Relaxed surfaces of Sr3GaN3 (P63/m)

Miller indices refer to the conventional cell with roughly a = 7.6 Å, c = 5.4 Å. A slab's termination, or an adsorbate's site, needn't be the most stable one. Unless it was free, the lattice is the bulk crystal's, which may come from another functional.

A (0001) slab (4 Ga, 12 N and 12 Sr atoms), relaxed in r2SCAN+rVV10:
28
Lattice="7.5351 0 0 -3.7676 6.5256 0 0 0 23.4824" pbc="T T F"
Ga 0 4.35 7.622
Sr 2.37 0.425 7.747
Sr 5.982 1.839 7.747
Sr 2.951 4.261 7.747
N 0.874 2.646 7.776
N -1.913 4.446 7.776
N 1.039 5.959 7.776
Ga 3.768 2.175 10.348
N 2.658 0.623 10.369
N 5.666 1.99 10.369
Sr 0.803 2.356 10.401
N 2.978 3.912 10.369
Sr -2.129 4.652 10.401
Sr 1.326 6.043 10.401
Sr 2.442 0.482 13.082
Sr 5.897 1.873 13.082
N 0.789 2.613 13.113
Sr 2.965 4.17 13.082
Ga 0 4.35 13.135
N -1.899 4.536 13.113
N 1.11 5.902 13.113
N 2.729 0.566 15.706
N 5.68 2.08 15.706
Sr 0.816 2.265 15.735
N 2.894 3.879 15.706
Sr -2.214 4.686 15.735
Sr 1.398 6.1 15.735
Ga 3.768 2.175 15.861

A (10-12) slab (10 Ga, 30 N and 30 Sr atoms), relaxed in r2SCAN+rVV10:
70
Lattice="7.5351 0 0 0 14.1198 0 0 0 28.2151" pbc="T T F"
Sr 2.759 13.811 7.82
N 4.829 12.827 8.385
Sr 5.245 4.719 8.74
Ga 3.789 11.309 8.714
N 1.893 11.563 8.734
Sr 6.781 11.425 8.792
N 3.004 4.029 9.115
Ga 3.807 2.401 9.518
N 4.638 9.815 9.482
N 5.721 2.455 9.648
Sr 0.834 2.787 9.553
Sr 2.202 9.163 9.777
N 2.672 0.961 10.023
Sr 5.306 0.068 10.448
Sr 6.158 8.083 10.357
N 0.974 7.098 10.717
N 5.562 5.73 11.057
Sr 1.713 12.862 11.064
Sr 2.872 5.473 11.192
Ga 7.47 5.587 11.169
N 6.813 12.194 11.346
N 0.744 3.984 11.838
Ga 0.05 10.601 12.035
Sr 4.602 10.818 11.954
N 1.945 10.404 12.12
Sr 5.858 3.266 12.156
Sr 2.444 1.973 12.648
N 6.44 9.198 12.643
N 4.884 0.995 13.095
Sr 1.34 8.144 13.1
Sr 5.341 6.873 13.588
N 1.903 13.802 13.62
Ga 3.805 13.667 13.687
Sr 6.773 13.526 13.751
N 2.929 6.158 13.875
N 4.606 12.074 14.34
Ga 3.73 4.565 14.528
Sr 0.762 4.706 14.464
N 5.632 4.43 14.595
Sr 2.194 11.359 14.628
N 2.651 3.118 15.12
Sr 6.195 10.089 15.115
Sr 5.091 2.14 15.568
N 1.095 9.034 15.572
Sr 1.677 0.846 16.059
N 5.59 7.828 16.095
Ga 7.485 7.632 16.18
Sr 2.933 7.414 16.261
N 6.791 0.129 16.378
N 0.723 6.038 16.869
Ga 0.065 12.645 17.046
Sr 4.664 12.759 17.023
Sr 5.822 5.371 17.151
N 1.973 12.502 17.158
N 6.561 11.134 17.498
Sr 2.229 4.045 17.767
Sr 1.377 10.149 17.858
N 4.863 3.152 18.192
Sr 5.333 9.069 18.438
N 1.814 1.657 18.567
Sr 6.701 1.325 18.662
Ga 3.728 1.711 18.697
N 2.897 8.417 18.733
N 4.531 0.084 19.1
Sr 0.755 6.807 19.423
N 5.642 6.669 19.481
Ga 3.746 6.923 19.502
Sr 2.29 13.514 19.475
N 2.706 5.405 19.83
Sr 4.776 4.421 20.395
